Relaxed surfaces of AgAu11Cu10Pd2 (P4mm)

Miller indices refer to the conventional cell with roughly a = 5.6 Å, c = 11.2 Å. A slab's termination, or an adsorbate's site, needn't be the most stable one. Unless it was free, the lattice is the bulk crystal's, which may come from another functional.

A (001) slab (1 Ag, 11 Au, 10 Cu and 2 Pd atoms), relaxed in r2SCAN with the first 8 atoms held:
24
Lattice="5.6476 0 0 0 5.6476 0 0 0 23.4023" pbc="T T F"
Cu 0 0 10.648
Pd 2.824 0 10.628
Pd 0 2.824 10.628
Cu 2.824 2.824 10.672
Au 1.41 1.41 12.599
Au 4.237 1.41 12.599
Au 1.41 4.237 12.599
Au 4.237 4.237 12.599
Ag 0 0 7.145
Au 2.824 0 7.302
Au 0 2.824 7.302
Au 2.824 2.824 7.265
Cu 1.399 1.399 9.02
Cu 4.249 1.399 9.02
Cu 1.399 4.249 9.02
Cu 4.249 4.249 9.02
Cu 0 0 14.411
Cu 2.824 0 14.416
Cu 0 2.824 14.416
Cu 2.824 2.824 14.405
Au 1.412 1.412 16.174
Au 4.235 1.412 16.174
Au 1.412 4.235 16.174
Au 4.235 4.235 16.174

A (102) slab (3 Ag, 33 Au, 30 Cu and 6 Pd atoms), relaxed in r2SCAN with the first 28 atoms held:
72
Lattice="5.6476 0 0 0 15.8817 0 0 0 25.7171" pbc="T T F"
Au 1.413 7.295 10.577
Au 4.235 7.295 10.577
Au 0 9.867 11.172
Au 2.824 9.866 11.17
Cu 1.409 12.119 11.437
Cu 4.238 12.119 11.437
Pd 2.824 14.237 11.575
Cu 0 14.251 11.589
Au 1.41 0.744 11.986
Au 4.237 0.744 11.986
Cu 0 3.018 12.276
Cu 2.824 3.011 12.269
Au 1.413 5.286 12.563
Au 4.235 5.286 12.563
Ag 0 7.811 13.108
Au 2.824 7.859 13.157
Cu 1.409 10.107 13.426
Cu 4.238 10.107 13.426
Pd 0 12.229 13.561
Cu 2.824 12.26 13.592
Au 1.41 14.619 13.968
Au 4.237 14.619 13.968
Cu 0 1.013 14.264
Cu 2.824 1.01 14.261
Au 1.413 3.279 14.547
Au 4.235 3.279 14.547
Au 2.824 5.849 15.14
Au 0 5.851 15.142
Au 2.824 14.013 7.326
Au 0 14.095 7.307
Cu 1.474 0.338 7.524
Cu 4.173 0.338 7.524
Pd 2.824 2.458 7.708
Cu 0 2.422 7.811
Au 1.395 4.845 7.974
Au 4.252 4.845 7.974
Cu 0 7.046 8.32
Cu 2.824 7.023 8.316
Au 1.417 9.282 8.541
Au 4.23 9.282 8.541
Ag 0 11.728 8.927
Au 2.824 11.765 9.081
Cu 1.394 13.991 9.508
Cu 4.254 13.991 9.508
Pd 0 0.315 9.607
Cu 2.824 0.356 9.659
Au 1.411 2.762 10.034
Au 4.236 2.762 10.034
Cu 0 5.037 10.279
Cu 2.824 5.028 10.267
Cu 1.396 8.119 15.378
Cu 4.252 8.119 15.378
Pd 2.824 10.246 15.539
Cu 0 10.254 15.562
Au 1.408 12.628 15.946
Au 4.24 12.628 15.946
Cu 0 15.003 16.179
Cu 2.824 14.994 16.175
Au 1.413 1.346 16.655
Au 4.235 1.346 16.655
Au 2.824 3.824 17.139
Ag 0 3.821 17.179
Cu 1.496 6.125 17.343
Cu 4.151 6.125 17.343
Pd 0 8.181 17.492
Cu 2.824 8.277 17.453
Au 1.406 10.495 17.951
Au 4.242 10.495 17.951
Cu 0 12.695 18.227
Cu 2.824 12.705 18.214
Au 1.412 14.882 18.372
Au 4.236 14.882 18.372

A (103) slab (4 Ag, 44 Au, 40 Cu and 8 Pd atoms), relaxed in r2SCAN with the first 48 atoms held:
96
Lattice="5.6476 0 0 0 20.2904 0 0 0 28.8526" pbc="T T F"
Cu 0 3.937 11.61
Cu 2.824 3.934 11.606
Cu 0 17.442 11.577
Pd 2.824 17.431 11.56
Ag 0 10.829 11.805
Au 2.824 10.867 11.863
Au 1.413 6.103 12.33
Au 4.235 6.103 12.33
Au 1.41 19.693 12.43
Au 4.237 19.693 12.43
Cu 1.409 13.019 12.567
Cu 4.238 13.019 12.567
Pd 0 15.073 13.114
Cu 0 1.576 13.159
Cu 2.824 1.571 13.151
Cu 2.824 15.097 13.151
Au 0 8.509 13.417
Au 2.824 8.508 13.415
Au 1.413 3.744 13.885
Au 4.235 3.744 13.885
Au 1.41 17.338 13.982
Au 4.237 17.338 13.982
Cu 1.409 10.665 14.118
Cu 4.238 10.665 14.118
Cu 0 12.726 14.684
Pd 2.824 12.715 14.668
Cu 0 19.512 14.717
Cu 2.824 19.509 14.713
Ag 0 6.114 14.913
Au 2.824 6.151 14.97
Au 1.413 1.388 15.438
Au 4.235 1.388 15.438
Au 1.41 14.977 15.537
Au 4.237 14.977 15.537
Cu 1.409 8.303 15.674
Cu 4.238 8.303 15.674
Pd 0 10.358 16.221
Cu 2.824 10.382 16.258
Cu 2.824 17.145 16.258
Cu 0 17.151 16.267
Au 0 3.794 16.524
Au 2.824 3.793 16.523
Au 1.413 19.319 16.992
Au 4.235 19.319 16.992
Au 1.41 12.622 17.089
Au 4.237 12.622 17.089
Cu 1.409 5.95 17.225
Cu 4.238 5.95 17.225
Au 0 18.139 7.351
Au 2.824 18.058 7.351
Cu 1.477 20.196 7.981
Cu 4.17 20.196 7.981
Pd 2.824 1.961 8.571
Ag 0 15.526 8.629
Cu 0 1.914 8.668
Au 2.824 15.591 8.788
Au 1.397 4.256 9.324
Au 4.251 4.256 9.324
Cu 1.386 17.698 9.497
Cu 4.261 17.698 9.497
Pd 0 19.806 10.022
Cu 2.824 6.34 10.073
Cu 0 6.359 10.083
Cu 2.824 19.814 10.083
Au 2.824 13.224 10.312
Au 0 13.26 10.342
Au 1.416 8.512 10.768
Au 4.231 8.512 10.768
Au 1.414 1.785 10.914
Au 4.233 1.785 10.914
Cu 1.397 15.382 10.985
Cu 4.251 15.382 10.985
Cu 0 7.993 17.796
Pd 2.824 7.997 17.772
Cu 0 14.797 17.829
Cu 2.824 14.8 17.832
Ag 0 1.353 18.088
Au 2.824 1.374 18.059
Au 1.412 16.947 18.515
Au 4.235 16.947 18.515
Au 1.407 10.233 18.618
Au 4.241 10.233 18.618
Cu 1.496 3.585 18.733
Cu 4.151 3.585 18.733
Pd 0 5.574 19.295
Cu 2.824 5.676 19.287
Cu 0 12.444 19.328
Cu 2.824 12.435 19.325
Au 1.413 14.57 20.072
Au 4.235 14.57 20.072
Au 1.405 7.761 20.189
Au 4.242 7.761 20.189
Cu 0 9.877 20.875
Cu 2.824 9.889 20.863
Au 1.411 11.997 21.47
Au 4.236 11.997 21.47
